Relaxed point defects in PbPtBr6 (C2/c)

Each is one defect in a periodic cell, named by the atoms that it adds and removes. Nearby atoms may have rearranged, and its site needn't be the most stable one. Unless it was free, the lattice is the bulk crystal's, which may come from another functional.

Mn in place of one Pt atom (Br36MnPb6Pt5, charge +4, atomic moments summing to 1.4 μB), relaxed in r2SCAN+rVV10:
48
Lattice="-9.7518 0 -0.2306 -0.1077 0 -10.6076 -4.8759 -13.7433 -0.1153" pbc="T T T"
Br -6.729 -4.368 -10.733
Br -7.894 -0.108 -10.662
Br -6.803 -13.722 -10.647
Mn -12.089 -11.525 -10.647
Br -11.562 -9.188 -10.622
Br -9.66 -6.191 -10.181
Br -4.838 -1.749 -9.965
Br -4.857 -10.817 -9.002
Br -10.968 -12.101 -8.604
Br -6.786 -7.113 -8.416
Br -1.916 -2.857 -8.318
Pb -9.829 -0.411 -8.264
Pb -9.688 -8.291 -8.11
Br -8.169 -11.404 -8.03
Br -7.881 -2.677 -7.957
Pb -4.79 -4.105 -7.864
Br -2.94 -7.08 -7.687
Br -5.048 -10.726 -6.454
Br -5.038 -1.691 -6.117
Br -9.842 -6.233 -6.043
Br -12.857 -13.59 -5.845
Pt -7.36 -11.416 -5.678
Br -1.982 -0.104 -5.668
Pt -12.179 -6.888 -5.497
Br -6.774 -4.652 -5.463
Pt -7.389 -2.248 -5.55
Br -11.597 -9.298 -5.449
Br -7.884 -9.001 -5.442
Br -3.032 -4.476 -5.285
Br -9.743 -2.85 -5.013
Br -9.555 -12.041 -4.794
Br -4.77 -7.465 -4.691
Br -6.398 -11.367 -3.408
Br -11.624 -6.679 -3.078
Br -6.918 -1.915 -3.139
Pb -5.039 -5.057 -2.96
Pb -9.941 -0.741 -2.991
Pb -9.713 -9.069 -2.925
Br -7.821 -6.417 -2.606
Br -3.051 -1.954 -2.458
Br -10.414 -11.924 -1.819
Br -4.335 -10.91 -0.976
Br -9.891 -2.943 -1.028
Br -4.909 -7.378 -0.834
Br -7.817 -9.184 -0.386
Pt -7.208 -6.766 -0.216
Br -3.083 -4.773 -0.192
Pt -2.47 -2.388 -0.082

Mn in place of one Pt atom (Br36MnPb6Pt5, charge -2, atomic moments summing to 4.7 μB), relaxed in r2SCAN+rVV10:
48
Lattice="-9.7518 0 -0.2306 -0.1077 0 -10.6076 -4.8759 -13.7433 -0.1153" pbc="T T T"
Pt -7.453 -6.787 -10.734
Br -8.088 -9.169 -10.567
Br -7.937 -0.31 -10.615
Br -3.148 -4.777 -10.506
Br -5.077 -10.933 -10.113
Br -9.709 -6.128 -9.978
Br -4.796 -1.673 -10.003
Pb -10.345 -8.788 -8.355
Br -6.733 -6.794 -8.359
Pb -5.074 -13.095 -8.275
Br -11.75 -11.44 -8.318
Br -1.817 -2.395 -8.327
Pb -5.172 -4.035 -8.129
Br -7.968 -12.13 -7.797
Br -7.897 -2.769 -7.845
Br -3.173 -7.295 -7.729
Br -5.084 -10.843 -6.256
Br -9.99 -6.293 -6.293
Br -5.002 -1.686 -6.182
Br -8.099 -9.119 -5.891
Br -12.814 -13.674 -5.803
Br -3.153 -4.46 -5.573
Pt -7.366 -11.451 -5.476
Pt -7.318 -2.307 -5.477
Br -11.671 -9.23 -5.381
Pt -2.544 -6.856 -5.362
Br -6.713 -4.703 -5.264
Br -1.756 -0.039 -4.947
Br -9.625 -2.865 -4.775
Br -9.648 -12.058 -4.698
Br -4.859 -7.478 -4.656
Br -6.763 -10.772 -3.155
Br -11.718 -6.393 -3.225
Br -6.689 -1.868 -3.11
Br -12.738 -11.462 -2.867
Pb -9.653 -9.804 -2.681
Pb -4.692 -5.126 -2.711
Pb -9.268 -0.368 -2.715
Br -8.046 -6.767 -2.511
Br -3.127 -2.37 -2.48
Br -9.902 -3.032 -1.088
Br -9.653 -11.969 -0.845
Br -5.065 -7.49 -0.837
Br -11.675 -8.851 -0.455
Br -6.647 -13.736 -0.385
Mn -12.186 -11.452 -0.289
Br -6.712 -4.385 -0.332
Pt -2.407 -2.374 -0.105
